Relaxed point defects in La3BiO4Se3 (Amm2)

Each is one defect in a periodic cell, named by the atoms that it adds and removes. Nearby atoms may have rearranged, and its site needn't be the most stable one. Unless it was free, the lattice is the bulk crystal's, which may come from another functional.

O in place of one La atom (Bi5La14O21Se15, charge -1), loosely relaxed in r2SCAN:
55
Lattice="-8.4951 -2.0346 6.6335 -8.4951 -2.0346 -6.6335 8.4951 -8.1382 0" pbc="T T T"
Se -2.535 -8.125 -4.835
Se -5.856 -4.065 -4.765
Se -5.013 -8.114 -4.453
Se -3.388 -4.054 -4.518
Se 0.447 -8.152 -4.255
Se -8.912 -4.085 -4.194
La -6.465 -10.21 -2.397
La -2.095 -10.155 -2.444
La -10.537 -6.171 -2.406
La -6.454 -6.127 -2.401
La -2.096 -6.02 -2.443
La 2.028 -6.004 -2.428
La -6.473 -2.043 -2.421
La -2.125 -2.008 -2.414
O 5.868 -8.148 -1.471
O -14.417 -4.058 -1.461
O -8.474 -9.983 -1.357
O -4.264 -6.062 -1.408
O -4.367 -2.112 -1.367
O -4.188 -10.087 -1.341
O -2.13 -8.066 -1.287
O -0.038 -10.156 -1.244
O 2.099 -8.075 -1.197
O -0.049 -6.028 -1.196
O -10.644 -4.095 -1.182
O -6.437 -4.1 -1.19
O -10.627 -8.16 -1.123
O -6.318 -8.124 -1.1
O -8.499 -6.128 -1.142
O -2.183 -4.046 -1.107
O 2.088 -4.05 -1.084
O -0.038 -2.033 -1.035
Bi -4.233 -8.133 -0.206
Bi 4.147 -8.104 -0.209
Bi -12.695 -4.061 -0.208
Bi -4.298 -4.04 -0.187
La -0.057 -8.081 -0.072
La -8.496 -8.217 0.012
La -8.53 -4.058 -0.004
La -0.038 -4.023 0.047
Se -2.52 -10.124 1.713
Se -5.86 -2.045 1.749
Se -2.84 -6.135 1.941
Se -5.592 -10.137 2.025
Se -5.333 -6.074 2.009
Se -2.944 -2.05 2.03
Se 0.011 -10.014 2.161
Se 0.315 -6.033 2.383
Se -8.601 -6.065 2.49
La -6.42 -4.041 4.25
La -1.997 -8.21 4.273
O -8.522 -3.017 4.518
O -4.317 -8.036 5.272
O -4.187 -4.154 5.282
Bi -4.245 -6.111 6.451

O in place of one La atom (Bi5La14O21Se15, charge -3), loosely relaxed in r2SCAN:
55
Lattice="-8.4951 -2.0346 6.6335 -8.4951 -2.0346 -6.6335 8.4951 -8.1382 0" pbc="T T T"
La -8.42 -2.07 -6.54
Se -5.418 -4.093 -4.806
Se -3.079 -8.033 -4.711
O -0.25 -9.528 -4.267
Se -0.008 -7.705 -4.17
Se -8.5 -4.334 -4.175
La -6.422 -10.204 -2.463
La -1.869 -10.171 -2.515
La -10.485 -6.141 -2.51
La -6.423 -6.012 -2.488
La 2.116 -6.184 -2.4
La -2.043 -6.064 -2.406
La -1.999 -2.043 -2.397
O -4.206 -10.172 -1.505
O -4.233 -6.058 -1.501
O -4.097 -2.035 -1.369
O -6.318 -8.118 -1.258
O -10.611 -4.113 -1.257
O -10.557 -8.165 -1.212
O -2.092 -8.124 -1.248
O -8.48 -6.092 -1.222
O -14.789 -4.099 -1.223
O -2.034 -4.062 -1.18
O 2.168 -4.106 -1.19
O -8.411 -10.198 -1.129
O 6.493 -8.162 -1.149
O 0.028 -6.128 -1.137
O 0.078 -2.074 -1.134
O -0.179 -10.188 -0.977
O 2.145 -8.013 -1.009
O -6.369 -4.223 -1.018
Bi 4.177 -8.257 -0.266
Bi -4.225 -8.168 -0.294
Bi -12.661 -4.065 -0.292
Bi -4.345 -3.983 -0.273
La -8.432 -8.095 -0.115
La 0.058 -8.197 0.008
La 0.026 -4.124 0.012
La -8.439 -4.036 -0.022
Se -5.475 -10.097 1.808
Se -2.992 -10.194 1.898
Se -2.885 -6.164 1.9
Se -11.408 -6.09 1.858
Se -5.367 -6.126 1.949
Se 2.957 -6.116 1.924
Se -2.857 -2.074 1.933
Se -5.387 -2.048 1.924
Se -8.42 -6.229 2.506
Se 0.048 -6.233 2.555
Se -8.471 -2.128 2.559
La -1.98 -8.21 4.22
La -6.429 -4.107 4.193
O -4.174 -8.195 5.143
O -4.206 -4.095 5.142
Bi -4.218 -6.095 6.403

O in place of one La atom (Bi5La14O21Se15, charge -5), loosely relaxed in r2SCAN:
55
Lattice="-8.4951 -2.0346 6.6335 -8.4951 -2.0346 -6.6335 8.4951 -8.1382 0" pbc="T T T"
La -8.32 -2.101 -6.524
Se -6.036 -4.265 -5.134
Se -2.914 -7.951 -4.731
O -0.189 -9.52 -4.216
Se -9.03 -4.308 -4.226
Se 0.031 -7.704 -4.111
La -1.924 -10.146 -2.504
La -10.539 -6.205 -2.46
La -6.458 -5.986 -2.511
La -6.38 -10.208 -2.43
La 2.197 -6.215 -2.376
La -1.976 -6.031 -2.402
La -1.967 -2.045 -2.391
O -4.202 -9.983 -1.577
O -4.225 -5.972 -1.589
O -4.114 -2.06 -1.42
O -2.053 -8.062 -1.253
O -14.82 -4.1 -1.304
O -10.494 -8.198 -1.242
O -6.333 -8.038 -1.233
O -8.494 -6.077 -1.247
O -10.667 -4.092 -1.221
O 2.257 -4.136 -1.184
O -1.974 -4.044 -1.193
O 0.114 -2.098 -1.187
O -8.377 -10.196 -1.076
O 6.578 -8.24 -1.068
O 0.064 -6.11 -1.103
O 2.114 -8.063 -0.971
O -6.409 -4.24 -1.01
O -0.229 -10.211 -0.948
Bi 4.159 -8.302 -0.259
Bi -4.244 -8.159 -0.321
Bi -4.391 -3.98 -0.27
La -8.468 -8.083 -0.073
Bi -12.58 -4.219 -0.1
La 0.049 -8.203 0.03
Bi -12.822 -7.869 0.036
La -8.515 -4.057 0.037
La 0.124 -4.103 0.03
Se -10.986 -5.932 1.498
Se -5.562 -10.015 1.704
Se -2.608 -6.174 1.846
Se -5.79 -2.094 1.766
Se -3.047 -10.181 1.891
Se -5.089 -6.117 2.027
Se 3.122 -6.118 1.95
Se -3.175 -2.134 2.097
Se -8.046 -6.282 2.576
Se 0.253 -6.192 2.559
Se -8.728 -2.104 2.571
La -6.408 -4.099 4.167
La -1.981 -8.244 4.296
O -4.133 -8.526 5.05
O -4.228 -4.085 5.21

O in place of one La atom (Bi5La14O21Se15, charge -2, atomic moments summing to 0.7 μB), loosely relaxed in r2SCAN:
55
Lattice="-8.4951 -2.0346 6.6335 -8.4951 -2.0346 -6.6335 8.4951 -8.1382 0" pbc="T T T"
Se -2.757 -8.114 -4.774
Se -5.598 -4.065 -4.692
Se -5.273 -8.137 -4.549
Se 0.197 -8.084 -4.109
Se -8.621 -4.132 -4.037
La -2.035 -10.16 -2.511
La -2.036 -6.033 -2.456
La -6.511 -2.047 -2.484
La -6.49 -10.204 -2.4
La -10.518 -6.157 -2.417
La -6.499 -6.117 -2.421
La 2.02 -6.009 -2.429
La -2.11 -2.016 -2.422
O 5.876 -8.146 -1.478
O -4.257 -6.068 -1.475
O -14.424 -4.051 -1.458
O -4.167 -10.08 -1.408
O -4.377 -2.125 -1.414
O -8.482 -10.005 -1.331
O -2.114 -8.081 -1.275
O -0.033 -10.158 -1.215
O 2.1 -8.094 -1.217
O -10.633 -4.072 -1.211
O -6.44 -4.095 -1.169
O -10.625 -8.164 -1.13
O -6.335 -8.132 -1.112
O -8.514 -6.154 -1.096
O -0.026 -6 -1.147
O -2.165 -4.045 -1.12
O 2.089 -4.037 -1.07
O -0.044 -2.036 -1.008
Bi -4.227 -8.136 -0.254
Bi 4.15 -8.117 -0.239
Bi -4.303 -4.058 -0.232
Bi -12.687 -4.039 -0.232
La -0.047 -8.074 -0.093
La -8.502 -8.247 0.032
La -8.529 -4.069 -0.026
La -0.038 -4.001 0.091
Se -2.716 -10.111 1.774
Se -5.747 -2.068 1.794
Se -2.874 -6.116 1.941
Se -5.383 -10.114 2.027
Se -11.591 -6.078 1.994
Se -5.377 -6.083 1.999
Se -3.165 -2.069 2.021
Se -0.004 -9.987 2.208
Se 0.17 -6.069 2.424
Se -8.488 -6.028 2.504
La -1.992 -8.194 4.26
La -6.428 -4.048 4.256
O -8.522 -3.019 4.532
O -4.319 -8.033 5.249
O -4.178 -4.154 5.252
Bi -4.241 -6.106 6.442

O in place of one La atom (Bi5La14O21Se15, charge -4, atomic moments summing to 0.7 μB), loosely relaxed in r2SCAN:
55
Lattice="-8.4951 -2.0346 6.6335 -8.4951 -2.0346 -6.6335 8.4951 -8.1382 0" pbc="T T T"
La -8.35 -2.086 -6.527
Se -5.862 -4.197 -5.046
Se -2.968 -7.993 -4.732
O -0.217 -9.533 -4.243
Se -8.824 -4.322 -4.198
Se 0.027 -7.709 -4.141
La -1.899 -10.16 -2.509
La -10.52 -6.187 -2.476
La -6.449 -5.99 -2.503
La -6.397 -10.197 -2.446
La 2.171 -6.217 -2.377
La -2.01 -6.03 -2.405
La -1.98 -2.045 -2.382
O -4.233 -6.015 -1.553
O -4.2 -10.092 -1.517
O -4.102 -2.047 -1.395
O -6.324 -8.072 -1.256
O -2.082 -8.086 -1.264
O -14.774 -4.088 -1.262
O -10.533 -8.186 -1.227
O -8.492 -6.078 -1.235
O -10.644 -4.105 -1.237
O 2.223 -4.126 -1.198
O -1.998 -4.048 -1.176
O 0.109 -2.087 -1.159
O -8.386 -10.201 -1.104
O 6.547 -8.214 -1.091
O 0.044 -6.116 -1.127
O -0.214 -10.198 -0.956
O 2.118 -8.039 -0.963
O -6.396 -4.23 -1.015
Bi 4.185 -8.264 -0.271
Bi -4.231 -8.153 -0.31
Bi -4.368 -3.976 -0.274
Bi -12.631 -4.107 -0.207
La -8.462 -8.09 -0.111
La 0.043 -8.194 0.019
Bi -12.783 -7.922 -0.044
La 0.1 -4.117 0.018
La -8.492 -4.047 0.009
Se -11.133 -6.019 1.661
Se -5.52 -10.085 1.755
Se -3.021 -10.179 1.9
Se -2.703 -6.177 1.858
Se 3.071 -6.117 1.946
Se -5.648 -2.076 1.853
Se -5.198 -6.127 2.002
Se -3.077 -2.104 2.038
Se -8.181 -6.246 2.515
Se 0.176 -6.209 2.561
Se -8.611 -2.115 2.578
La -6.415 -4.099 4.181
La -1.984 -8.227 4.268
O -4.146 -8.453 5.062
O -4.218 -4.075 5.189

O in place of one La atom (Bi5La14O21Se15, charge +2, atomic moments summing to 0.7 μB), loosely relaxed in r2SCAN:
55
Lattice="-8.4951 -2.0346 6.6335 -8.4951 -2.0346 -6.6335 8.4951 -8.1382 0" pbc="T T T"
Se -2.525 -8.047 -4.875
Se -5.503 -4.063 -4.786
Se -5.009 -7.992 -4.616
Se -8.753 -4.098 -4.29
Se 0.478 -8.213 -4.213
Se 2.578 -9.337 -3.861
La -1.998 -10.183 -2.554
La -10.487 -6.109 -2.556
La -6.444 -10.129 -2.519
La 2.105 -6.066 -2.465
La -6.448 -6.049 -2.454
La -2.049 -1.978 -2.506
La -2.042 -6.067 -2.411
O -7.019 -2.622 -1.748
O -4.213 -10.202 -1.558
O -4.256 -6.146 -1.536
O -4.107 -1.967 -1.355
O -2.011 -8.22 -1.277
O -10.566 -8.084 -1.299
O 6.414 -8.103 -1.252
O -14.876 -4.044 -1.3
O 0.03 -2.007 -1.271
O -8.475 -10.154 -1.244
O -6.359 -8.127 -1.189
O -8.48 -6.092 -1.173
O -0.001 -6.07 -1.215
O -10.612 -4.038 -1.202
O -2.119 -4.016 -1.158
O 2.161 -4.028 -1.232
O -8.315 -2.2 -1.187
O -6.614 -3.886 -1.122
O 2.178 -7.854 -1.025
Bi -4.212 -8.07 -0.361
Bi -12.758 -4.079 -0.405
Bi 4.208 -8.158 -0.28
Bi -4.136 -3.791 -0.195
La -8.512 -8.146 -0.058
La 0.173 -8.092 -0.032
La 0.043 -4.034 -0.047
La -8.696 -4.201 0.156
Se -5.376 -6.163 1.843
Se -2.896 -6.13 1.764
Se -5.79 -1.964 1.779
Se -11.547 -6.066 1.898
Se -3.232 -2.04 1.961
Se -3.939 -10.23 2.159
Se -0.461 -10.115 2.309
Se 0.342 -6.042 2.401
Se -8.469 -6.191 2.491
La -2.034 -8.121 4.131
La -6.464 -4.05 4.085
O -4.23 -4.017 5.044
O -4.192 -8.02 5.127
Bi -4.217 -6.084 6.293
La -0.021 -10.174 6.549

O in place of one Bi atom (Bi4La15O21Se15, charge +1), loosely relaxed in r2SCAN:
55
Lattice="-8.4951 -2.0346 6.6335 -8.4951 -2.0346 -6.6335 8.4951 -8.1382 0" pbc="T T T"
Se -4.078 -3.835 -4.989
Se -6.488 -4.066 -4.861
Se -2.917 -8.13 -4.75
Se -9.443 -4.11 -4.556
Se 0.039 -8.191 -4.204
La 2.191 -6.072 -2.568
La -6.327 -6.201 -2.458
La -1.959 -2.06 -2.475
La -6.265 -2.01 -2.493
La -6.219 -10.221 -2.387
La -1.875 -6.15 -2.422
La -1.955 -10.242 -2.328
La -10.433 -6.013 -2.292
O -4.093 -9.774 -1.636
O -4.093 -6.131 -1.51
O -6.164 -4.1 -1.364
O -4.121 -2.065 -1.414
O 2.338 -8.099 -1.349
O 0.187 -6.097 -1.256
O -8.228 -1.998 -1.264
O -8.416 -10.152 -1.227
O 6.459 -8.168 -1.187
O -6.263 -8.105 -1.157
O -8.316 -6.138 -1.215
O -2.047 -4.105 -1.211
O -10.149 -4.046 -1.233
O -10.554 -8.122 -1.095
O -1.889 -8.09 -1.094
O -12.679 -6.118 -1.137
Bi 4.404 -8.206 -0.264
Bi -4.076 -8.118 -0.275
Bi -4.127 -4.117 -0.24
O -12.363 -5.166 -0.055
La -16.834 -4.076 -0.081
La 0.164 -4.078 -0.066
La -8.324 -8.155 -0.012
La 0.279 -8.131 -0.04
La -8.226 -4.066 -0.031
Se -6.157 -10.236 1.613
Se -6.308 -2.014 1.72
Se 3.011 -6.156 1.913
Se -5.454 -6.027 1.858
Se -2.967 -5.994 1.99
Se -0.85 -10.154 2.109
Se -3.664 -2.054 2.138
Se -3.323 -10.147 2.189
Se -8.735 -6.128 2.393
Se 0.116 -6.089 2.435
La -1.925 -8.088 4.174
La -6.339 -4.031 4.176
O -4.127 -8.163 5.172
O -6.512 -2.072 5.197
O -8.412 -4.119 5.319
O -6.21 -6.133 5.357
Bi -4.137 -6.375 6.463

O in place of one Bi atom (Bi4La15O21Se15, charge -1), loosely relaxed in r2SCAN:
55
Lattice="-8.4951 -2.0346 6.6335 -8.4951 -2.0346 -6.6335 8.4951 -8.1382 0" pbc="T T T"
Se -3.167 -8.261 -4.657
Se -7.571 -4.113 -4.458
Se -5.096 -4.156 -4.346
Se 0.029 -8.145 -4.108
La -2.114 -6.2 -2.486
La 1.951 -6.081 -2.474
La -2.193 -2.013 -2.468
La -6.557 -6.231 -2.377
La -6.458 -1.993 -2.416
La -2.159 -10.173 -2.311
La -10.741 -6.054 -2.256
La -6.389 -10.346 -2.185
O -4.259 -9.75 -1.545
O -4.325 -6.205 -1.455
O 6.233 -8.085 -1.31
O -2.265 -4.131 -1.345
O -10.379 -4.032 -1.337
O -4.322 -2.01 -1.308
O 0.021 -10.124 -1.161
O 2.08 -8.079 -1.166
O -0.084 -6.099 -1.222
O -6.426 -4.093 -1.168
O -0.228 -2.05 -1.204
O -8.626 -10.165 -1.148
O -10.689 -8.223 -1.108
O -2.102 -8.063 -1.1
O -8.552 -6.144 -1.131
O 1.961 -4.114 -1.097
O -6.485 -8.162 -1.003
O -15.228 -4.101 -0.952
Bi 4.189 -7.987 -0.297
Bi -4.341 -4.222 -0.311
Bi -4.321 -8.149 -0.148
La -0.177 -4.078 -0.059
La -8.626 -8.168 0.047
La -0.053 -8.116 0.034
La -8.572 -4.047 0.011
La 8.281 -8.124 0.051
Se -10.879 -6.058 1.651
Se -2.645 -10.161 1.815
Se -2.206 -2.055 1.752
Se -5.675 -5.956 1.912
Se -4.655 -2.034 1.871
Se -5.109 -10.192 2.033
Se 2.834 -6.253 1.984
Se -3.109 -5.947 2.024
Se -8.02 -1.983 2.367
Se -8.575 -6.081 2.507
Se -0.225 -6.016 2.476
O -4.821 -2.083 3.612
La -2.052 -8.086 4.119
La -6.451 -3.931 4.411
O -4.334 -8.075 5.119
O -4.337 -4.468 5.159
Bi -4.351 -6.177 6.414

O in place of one Bi atom (Bi4La15O21Se15, charge -3), loosely relaxed in r2SCAN:
55
Lattice="-8.4951 -2.0346 6.6335 -8.4951 -2.0346 -6.6335 8.4951 -8.1382 0" pbc="T T T"
Se -3.01 -8.139 -4.741
Se -5.456 -4.056 -4.702
Se -0.023 -8.113 -4.071
Se -8.475 -4.056 -4.133
La -6.482 -6.096 -2.458
La -2.012 -6.097 -2.459
La 2.036 -6.029 -2.461
La -6.462 -2 -2.504
La -2.036 -2.009 -2.504
La -6.438 -10.203 -2.373
La -2.048 -10.197 -2.38
La -10.542 -6.012 -2.372
O -4.239 -9.773 -1.755
O -4.244 -6.086 -1.517
O -4.248 -2 -1.506
O -10.356 -4.019 -1.256
O 2.144 -8.088 -1.22
O 6.359 -8.101 -1.229
O -12.75 -6.031 -1.203
O -2.137 -4.051 -1.211
O -6.365 -4.04 -1.224
O -8.547 -10.114 -1.109
O 0.084 -10.108 -1.129
O -10.58 -8.113 -1.098
O -6.426 -8.095 -1.149
O -2.036 -8.088 -1.137
O -8.455 -6.096 -1.108
O 0.015 -6.066 -1.141
O 2.06 -4.049 -1.088
O -0.081 -2.036 -1.131
Bi -4.24 -8.16 -0.308
Bi 4.258 -8.111 -0.29
Bi -4.254 -4.078 -0.284
La -8.496 -12.177 0.006
La 0.034 -8.102 0.019
La -8.496 -4.029 0.01
La -0.035 -4.036 0.032
La -8.485 -8.104 0.059
Se -5.496 -6.075 1.812
Se -2.973 -6.056 1.815
Se -5.513 -10.132 1.874
Se -3.04 -10.134 1.888
Se -11.483 -6.091 1.922
Se 2.982 -6.116 1.891
Se -5.509 -2.003 1.877
Se -3 -2.015 1.885
Se -0.031 -10.14 2.491
Se 0.007 -6.079 2.541
Se -8.474 -6.075 2.566
La -2.02 -8.069 4.172
O -4.259 -4.919 4.225
La -6.466 -3.99 4.242
O -4.244 -8.13 5.156
O -6.641 -2.007 5.371
Bi -4.248 -6.113 6.427

O in place of one Bi atom (Bi4La15O21Se15, charge -5), relaxed in r2SCAN:
55
Lattice="-8.4951 -2.0346 6.6335 -8.4951 -2.0346 -6.6335 8.4951 -8.1382 0" pbc="T T T"
Se -5.507 -4.122 -4.765
Se -2.993 -8.336 -4.649
Se 0.031 -8.103 -4.082
Se -8.54 -4.068 -4.072
La -6.471 -2.005 -2.588
La -6.544 -6.179 -2.505
La -2.005 -6.149 -2.508
La 2.004 -5.975 -2.475
La -2.039 -10.205 -2.255
La -11.037 -5.733 -2.202
La -6.148 -10.536 -2.142
O -4.139 -9.685 -1.559
O -4.248 -6.137 -1.575
O -4.24 -2.01 -1.648
O 2.138 -8.07 -1.306
O -6.323 -4.07 -1.339
O -2.158 -4.089 -1.322
O -0.018 -6.09 -1.178
O -8.528 -10.162 -1.13
O 0.152 -10.11 -1.137
O -6.37 -8.122 -1.116
O -1.976 -8.064 -1.1
O -8.415 -6.092 -1.101
O -0.167 -2.052 -1.107
O -10.559 -8.224 -1.011
O 1.961 -4.168 -0.982
O -10.285 -3.933 -1.006
O -15.28 -4.11 -0.846
Bi 4.229 -8.17 -0.375
Bi -4.249 -4.042 -0.373
Bi -4.263 -8.02 -0.232
La -8.48 -8.128 -0.002
La 0.097 -8.103 0.016
La -8.333 -4.062 0.039
La -0.104 -4.048 0.023
La 8.248 -8.131 0.095
Se -5.503 -2.004 1.573
Se -2.974 -1.996 1.656
Se -11.54 -6.152 1.843
Se -5.391 -10.057 1.89
Se -2.927 -10.056 1.889
Se -5.491 -5.902 1.901
Se -2.97 -5.878 1.922
Se 2.986 -6.363 2.011
Se -8.5 -6.109 2.534
Se 0.019 -6.11 2.476
Se -8.412 -2.015 2.541
La -10.471 -4.053 4.048
La -1.941 -8.022 4.147
O -4.48 -2.418 4.355
La -6.245 -3.901 4.467
O -4.312 -4.987 4.908
O -4.248 -8.112 5.095
O -2.176 -10.134 5.293
Bi -4.221 -6.337 6.481

O in place of one Bi atom (Bi4La15O21Se15, charge -2, atomic moments summing to 0.7 μB), loosely relaxed in r2SCAN:
55
Lattice="-8.4951 -2.0346 6.6335 -8.4951 -2.0346 -6.6335 8.4951 -8.1382 0" pbc="T T T"
Se -3.094 -8.239 -4.666
Se -5.041 -4.135 -4.419
Se -8.013 -4.091 -4.253
Se -0.015 -8.149 -4.064
La -2.067 -6.187 -2.476
La 1.963 -6.051 -2.451
La -2.116 -2.01 -2.477
La -6.53 -6.208 -2.41
La -6.444 -2.009 -2.428
La -2.105 -10.197 -2.321
La -10.659 -6.056 -2.29
La -6.405 -10.347 -2.206
O -4.24 -9.778 -1.591
O -4.289 -6.213 -1.486
O -4.291 -2.01 -1.351
O 6.282 -8.086 -1.288
O -2.215 -4.121 -1.329
O -10.382 -4.046 -1.29
O 2.102 -8.082 -1.171
O -0.061 -6.092 -1.175
O -6.393 -4.102 -1.174
O -8.592 -10.161 -1.102
O 0.058 -10.134 -1.125
O -10.618 -8.191 -1.124
O -2.067 -8.095 -1.095
O -8.514 -6.142 -1.107
O -0.19 -2.06 -1.149
O -6.458 -8.146 -1.039
O -15.205 -4.106 -0.967
O 1.996 -4.094 -1.037
Bi 4.218 -7.98 -0.315
Bi -4.293 -4.224 -0.319
Bi -4.296 -8.171 -0.198
La -0.019 -8.12 0.039
La -8.541 -4.058 0.013
La -0.153 -4.066 -0.001
La -8.573 -8.163 0.066
La 8.317 -8.136 0.071
Se -11.065 -6.067 1.732
Se -4.833 -2.037 1.706
Se -2.315 -2.046 1.744
Se -2.897 -10.153 1.866
Se -5.364 -10.182 1.97
Se 2.892 -6.256 1.966
Se -5.581 -5.967 1.953
Se -3.008 -5.975 1.965
Se -8.415 -6.083 2.536
Se -0.096 -6.067 2.512
Se -8.318 -2.016 2.467
O -5.062 -2.066 3.447
La -2.003 -8.087 4.134
La -6.454 -3.938 4.399
O -4.297 -8.052 5.1
O -4.292 -4.468 5.069
Bi -4.316 -6.128 6.394

O in place of one Se atom (Bi5La15O21Se14, charge -2), loosely relaxed in r2SCAN:
55
Lattice="-8.4951 -2.0346 6.6335 -8.4951 -2.0346 -6.6335 8.4951 -8.1382 0" pbc="T T T"
Se -3.051 -8.195 -4.828
Se -5.313 -4.106 -4.7
Se -0.08 -8.125 -4.135
Se -8.269 -4.121 -4.137
La -2.093 -10.211 -2.561
La -2.084 -6.136 -2.558
La -2.049 -2.055 -2.56
La -6.47 -10.312 -2.476
La -10.582 -6.086 -2.527
La -6.472 -6.116 -2.465
La 1.999 -6.101 -2.476
La -6.505 -2.019 -2.548
O -4.278 -2.057 -1.57
O -4.272 -6.081 -1.534
O -4.272 -10.171 -1.406
O 6.278 -8.128 -1.36
O -10.617 -4.077 -1.362
O -0.055 -10.176 -1.296
O -2.195 -8.156 -1.316
O -10.6 -8.133 -1.269
O -2.177 -4.074 -1.309
O -8.593 -10.224 -1.184
O 2.038 -8.165 -1.239
O -8.528 -6.126 -1.207
O -0.082 -6.094 -1.209
O -6.411 -4.032 -1.197
O -0.096 -2 -1.211
O -6.39 -8.137 -1.131
O 2.031 -4.105 -1.138
O -14.97 -4.062 -0.821
Bi 4.295 -8.263 -0.274
Bi -4.234 -4.05 -0.307
Bi -4.31 -8.171 -0.239
La -0.099 -8.149 -0.101
La -8.594 -4.07 -0.099
Bi -12.888 -3.903 -0.065
La -8.549 -8.169 -0.039
La -0.076 -4.049 -0.039
La 8.299 -8.163 0.071
Se -2.899 -1.926 1.492
Se -1.961 -10.161 1.641
Se -11.304 -6.107 1.786
Se -2.969 -6.051 1.793
Se -5.192 -10.174 1.921
Se 2.946 -6.218 1.881
Se -5.48 -6.036 1.887
Se -8.029 -2.031 2.284
Se -8.386 -6.084 2.478
Se 0.003 -6.148 2.486
O -5.873 -2.03 3.074
La -2.083 -8.092 4.09
La -6.425 -3.941 4.173
O -4.274 -7.988 5
O -4.255 -4.225 5.067
Bi -4.301 -6.103 6.276

O in place of one Se atom (Bi5La15O21Se14, charge -4), loosely relaxed in r2SCAN:
55
Lattice="-8.4951 -2.0346 6.6335 -8.4951 -2.0346 -6.6335 8.4951 -8.1382 0" pbc="T T T"
Se -2.422 -8.307 -5.153
Se -5.524 -4.161 -4.719
Se 0.651 -8.07 -4.318
Se -8.465 -4.062 -4.081
La -2.028 -6.132 -2.572
La -2.084 -2.032 -2.555
La -6.432 -10.316 -2.457
La -2.086 -10.173 -2.54
La -10.672 -6.066 -2.531
La -6.558 -6.117 -2.479
La 2.039 -6.067 -2.453
La -6.459 -2.052 -2.514
O -4.264 -2.322 -1.772
O -4.283 -6.237 -1.707
O -4.231 -9.944 -1.463
O -2.089 -8.118 -1.351
O -0.076 -10.15 -1.262
O 2.053 -8.167 -1.252
O -2.135 -4.162 -1.258
O -10.644 -4.039 -1.32
O -6.434 -8.152 -1.186
O -10.694 -8.112 -1.234
O -8.598 -6.123 -1.201
O -0.033 -6.083 -1.221
O -6.502 -4.096 -1.211
O 2.064 -4.042 -1.154
O -0.088 -2.048 -1.215
O -15.166 -4.033 -0.812
Bi -12.866 -4.054 -0.535
Bi -4.295 -8.063 -0.329
Bi -4.19 -3.967 -0.334
La -8.618 -8.196 -0.073
Bi 4.253 -7.896 -0.057
La -8.575 -4.06 -0.07
La 0.031 -8.118 -0.031
La 8.216 -8.14 0.041
La -0.035 -4.049 -0.024
Se -3.072 -2.023 1.385
Se 2.528 -6.538 1.586
Se -2.419 -10.137 1.663
Se -11.533 -6.152 1.876
Se -5.707 -5.985 1.853
Se -3.21 -6.002 1.918
Se -4.957 -10.103 2.048
Se -7.75 -2.087 2.184
Se -8.613 -6.104 2.48
Se -0.369 -5.995 2.521
O -4.889 -2.057 4.025
La -2.103 -8.109 4.067
La -6.432 -3.954 4.244
O -4.273 -8.007 5.097
O -2.131 -10.156 5.16
O -0.085 -8.131 5.328
O -4.274 -4.264 5.301
Bi -4.272 -6.153 6.448

O in place of one Se atom (Bi5La15O21Se14, charge -3, atomic moments summing to 0.7 μB), loosely relaxed in r2SCAN:
55
Lattice="-8.4951 -2.0346 6.6335 -8.4951 -2.0346 -6.6335 8.4951 -8.1382 0" pbc="T T T"
Se -2.559 -8.295 -5.118
Se -5.422 -4.148 -4.689
Se 0.5 -8.077 -4.256
Se -8.373 -4.098 -4.118
La -2.125 -10.187 -2.576
La -10.639 -6.079 -2.556
La -2.043 -6.145 -2.593
La -2.096 -2.041 -2.585
La -6.521 -6.124 -2.466
La 2.019 -6.061 -2.456
La -6.478 -2.048 -2.517
La -6.461 -10.321 -2.41
O -4.272 -6.216 -1.663
O -4.281 -2.207 -1.688
O -4.241 -9.96 -1.443
O -2.112 -8.135 -1.368
O -10.655 -4.059 -1.366
O -0.098 -10.17 -1.289
O -10.681 -8.12 -1.296
O -2.167 -4.135 -1.328
O 2.046 -8.159 -1.206
O -8.6 -6.13 -1.226
O -0.056 -6.082 -1.223
O -6.489 -4.079 -1.195
O -0.137 -2.026 -1.239
O -6.45 -8.154 -1.136
O 2.041 -4.042 -1.127
O -15.19 -4.058 -0.768
Bi -12.878 -4.067 -0.548
Bi -4.297 -8.078 -0.313
Bi -4.195 -3.97 -0.334
Bi 4.268 -8.016 -0.182
La -8.635 -8.187 -0.064
La -0.043 -8.144 -0.083
La -8.593 -4.067 -0.093
La -0.091 -4.032 -0.052
La 8.191 -8.149 0.065
Se -3.016 -2.029 1.398
Se -2.484 -10.143 1.68
Se 2.738 -6.357 1.827
Se -11.422 -6.143 1.809
Se -3.028 -6.013 1.837
Se -5.559 -5.958 1.919
Se -4.998 -10.096 2.042
Se -7.852 -2.061 2.203
Se -0.142 -6.1 2.449
Se -8.471 -6.081 2.466
O -4.958 -2.037 4.017
La -2.107 -8.11 4.065
La -6.456 -3.942 4.239
O -4.29 -8.033 5.096
O -2.255 -10.161 5.21
O -4.265 -4.26 5.245
O -0.131 -8.153 5.367
Bi -4.29 -6.138 6.415
